Relaxed crystal structures

KScTe2 (R-3m), relaxed in r2SCAN:
{"group": "R-3m", "cell": {"a": 4.305, "c": 24.372}, "sites": [["K", "3a", 0, 0, 0], ["Sc", "3b", 0, 0, 0.5], ["Te", "6c", 0, 0, 0.233]]}

KInS2 (R-3m), relaxed in r2SCAN:
{"group": "R-3m", "cell": {"a": 3.901, "c": 21.849}, "sites": [["K", "3a", 0, 0, 0], ["In", "3b", 0, 0, 0.5], ["S", "6c", 0, 0, 0.232]]}

KGaS2 (R-3m), relaxed in r2SCAN:
{"group": "R-3m", "cell": {"a": 3.679, "c": 21.715}, "sites": [["K", "3a", 0, 0, 0], ["Ga", "3b", 0, 0, 0.5], ["S", "6c", 0, 0, 0.2277]]}

KScSe2 (R-3m), relaxed in PBEsol:
{"group": "R-3m", "cell": {"a": 3.945, "c": 22.489}, "sites": [["K", "3a", 0, 0, 0], ["Sc", "3b", 0, 0, 0.5], ["Se", "6c", 0, 0, 0.2323]]}
